Relaxed structures: Im-3m V(100) on I4/mcm Ta2B(001)

4 cells of V(100) on 1 of Ta2B(001), with [010] along [010]; the film is strained by −3.2% and −3.2% in the plane and +3.2% along its normal. The learned potential PET-MAD placed the film on the substrate, for up to three pairs of terminations. DFT then relaxed up to 6 Å on each side of the interface, with the rest of the substrate held and the rest of the film rigid, and the same atoms of each slab alone.

The interface (B10Ta20V32), relaxed in r2SCAN+rVV10:
62
Lattice="5.7682 0 0 0 5.7682 0 0 0 35.84" pbc="T T F"
Ta 3.847 0.958 6.608
Ta 0.962 1.921 6.607
Ta 4.809 3.846 6.61
Ta 1.923 4.812 6.607
B 2.885 2.882 7.745
B 0.003 5.767 7.748
Ta 1.903 0.982 8.982
Ta 4.787 1.903 8.982
Ta 0.983 3.865 8.982
Ta 3.867 4.787 8.982
B 2.885 2.883 10.217
B 0.001 5.767 10.216
Ta 3.846 0.962 11.42
Ta 0.962 1.922 11.42
Ta 4.806 3.846 11.42
Ta 1.922 4.806 11.42
B 0 0 12.635
B 2.884 2.884 12.68
Ta 1.921 0.955 13.847
Ta 4.814 1.921 13.847
Ta 0.955 3.848 13.847
Ta 3.848 4.814 13.846
B 0 0 15.037
B 2.884 2.884 14.993
Ta 3.844 0.965 16.286
Ta 0.965 1.925 16.286
Ta 4.804 3.844 16.286
Ta 1.925 4.804 16.286
B 0 0.001 17.606
B 2.884 2.885 17.632
V 1.8 1.081 18.538
V 4.688 1.8 18.537
V 1.081 3.97 18.538
V 3.97 4.688 18.537
V 0 0.002 20.069
V 2.884 2.886 20.069
V 2.883 0.001 20.214
V 5.767 2.887 20.215
V 1.473 1.418 21.676
V 4.357 1.479 21.675
V 1.411 4.302 21.676
V 4.296 4.363 21.675
V 0 0.011 23.202
V 2.884 0.011 23.199
V 0 2.895 23.2
V 2.884 2.895 23.204
V 1.441 1.457 24.725
V 4.325 1.457 24.725
V 1.441 4.341 24.725
V 4.325 4.341 24.725
V 2.882 0.013 26.291
V 5.766 0.013 26.291
V 2.882 2.897 26.291
V 5.766 2.897 26.291
V 1.439 1.452 27.82
V 4.323 1.452 27.82
V 1.439 4.336 27.82
V 4.323 4.336 27.82
V 2.876 0.006 29.229
V 5.76 0.006 29.229
V 2.876 2.89 29.229
V 5.76 2.89 29.229

The strained slab of Im-3m V(100) alone (V32), relaxed in r2SCAN+rVV10:
32
Lattice="5.7682 0 0 0 5.7682 0 0 0 24" pbc="T T F"
V 1.429 1.458 6.784
V 4.313 1.458 6.784
V 1.429 4.342 6.784
V 4.313 4.342 6.784
V 2.875 0.02 8.159
V 5.759 0.02 8.159
V 2.875 2.904 8.159
V 5.759 2.904 8.159
V 1.435 1.465 9.672
V 4.319 1.465 9.672
V 1.435 4.349 9.672
V 4.319 4.349 9.672
V 2.878 0.024 11.244
V 5.762 0.024 11.244
V 2.878 2.908 11.244
V 5.762 2.908 11.244
V 1.437 1.467 12.748
V 4.321 1.467 12.748
V 1.437 4.351 12.748
V 4.321 4.351 12.748
V 2.877 0.023 14.314
V 5.761 0.023 14.314
V 2.877 2.908 14.314
V 5.761 2.908 14.314
V 1.434 1.462 15.843
V 4.318 1.462 15.843
V 1.434 4.346 15.843
V 4.318 4.346 15.843
V 2.872 0.016 17.252
V 5.756 0.016 17.252
V 2.872 2.9 17.252
V 5.756 2.9 17.252

The interface (B10Ta20V32), relaxed in r2SCAN+rVV10:
62
Lattice="5.7682 0 0 0 5.7682 0 0 0 36" pbc="T T F"
B 0.002 0.001 6.582
B 2.888 2.881 6.579
Ta 1.908 0.979 7.217
Ta 4.792 1.908 7.216
Ta 0.984 3.866 7.213
Ta 3.866 4.789 7.213
B 2.887 2.885 8.41
B 0.002 5.767 8.411
Ta 3.855 0.969 9.655
Ta 0.97 1.915 9.656
Ta 4.799 3.854 9.655
Ta 1.915 4.799 9.655
B 2.885 2.883 10.906
B 0.002 5.767 10.907
Ta 1.931 0.955 12.071
Ta 4.814 1.929 12.072
Ta 0.957 3.839 12.072
Ta 3.84 4.812 12.072
B 0.002 -0.001 13.267
B 2.886 2.884 13.278
Ta 3.844 0.956 14.494
Ta 0.958 1.925 14.495
Ta 4.814 3.842 14.495
Ta 1.927 4.811 14.495
B 2.886 2.883 15.716
B 0.002 5.767 15.73
Ta 1.792 1.096 16.958
Ta 4.674 1.788 16.957
Ta 1.099 3.978 16.958
Ta 3.981 4.67 16.958
V 2.888 2.882 18.796
V 0.004 5.767 18.79
V 0.004 2.882 18.945
V 2.886 5.765 18.945
V 1.479 1.413 20.355
V 4.364 1.467 20.355
V 1.424 4.297 20.356
V 4.309 4.352 20.355
V 0.014 0 21.907
V 0.015 2.884 21.869
V 2.898 2.883 21.907
V 2.899 5.767 21.87
V 1.462 1.439 23.443
V 4.346 1.447 23.444
V 1.454 4.323 23.443
V 4.338 4.331 23.443
V 0.016 0.001 24.957
V 2.9 0.001 24.957
V 0.016 2.885 24.957
V 2.9 2.885 24.957
V 1.456 1.442 26.524
V 4.34 1.442 26.524
V 1.456 4.326 26.524
V 4.34 4.326 26.524
V 0.014 2.881 28.053
V 2.898 2.881 28.053
V 0.014 5.765 28.053
V 2.898 5.765 28.053
V 1.451 1.435 29.462
V 4.335 1.435 29.462
V 1.451 4.319 29.462
V 4.335 4.319 29.462

The interface (B10Ta20V32), relaxed in r2SCAN+rVV10:
62
Lattice="5.7682 0 0 0 5.7682 0 0 0 38.4" pbc="T T F"
B 2.886 2.882 7.572
Ta 1.904 0.962 8.208
Ta 4.807 1.903 8.206
Ta 0.965 3.869 8.208
Ta 3.872 4.804 8.204
B 2.889 2.885 9.354
B 0.002 5.767 9.462
Ta 3.853 0.982 10.622
Ta 0.986 1.918 10.623
Ta 4.785 3.852 10.623
Ta 1.918 4.785 10.623
B 0.002 5.767 11.81
B 2.885 2.883 11.919
Ta 1.922 0.962 13.064
Ta 4.806 1.922 13.064
Ta 0.962 3.846 13.064
Ta 3.846 4.806 13.064
B 2.884 2.884 14.202
B 0 0 14.41
Ta 3.816 0.989 15.482
Ta 0.989 1.953 15.482
Ta 4.78 3.816 15.482
Ta 1.953 4.78 15.482
B 0 0 16.604
B 2.884 2.885 16.833
Ta 1.906 0.939 17.923
Ta 4.83 1.905 17.923
Ta 0.939 3.863 17.922
Ta 3.863 4.83 17.923
B 2.884 2.885 19.117
V 3.965 1.135 20.188
V 1.133 1.802 20.186
V 4.634 3.966 20.187
V 1.801 4.635 20.186
V 2.882 2.884 21.668
V 2.88 0 21.802
V 5.766 2.882 21.802
V 5.766 5.767 21.784
V 4.298 1.409 23.32
V 1.408 1.466 23.32
V 4.356 4.299 23.319
V 1.465 4.356 23.32
V 2.882 2.882 24.842
V 5.765 2.881 24.831
V 2.881 5.766 24.831
V 5.765 5.765 24.842
V 1.438 1.439 26.363
V 4.322 1.439 26.363
V 1.438 4.323 26.363
V 4.322 4.323 26.363
V 2.879 2.88 27.929
V 5.763 2.88 27.929
V 2.879 5.764 27.929
V 5.763 5.764 27.929
V 1.436 1.434 29.458
V 4.32 1.434 29.458
V 1.436 4.318 29.458
V 4.32 4.318 29.458
V 2.873 2.872 30.867
V 5.758 2.872 30.867
V 2.873 5.757 30.867
V 5.758 5.757 30.867
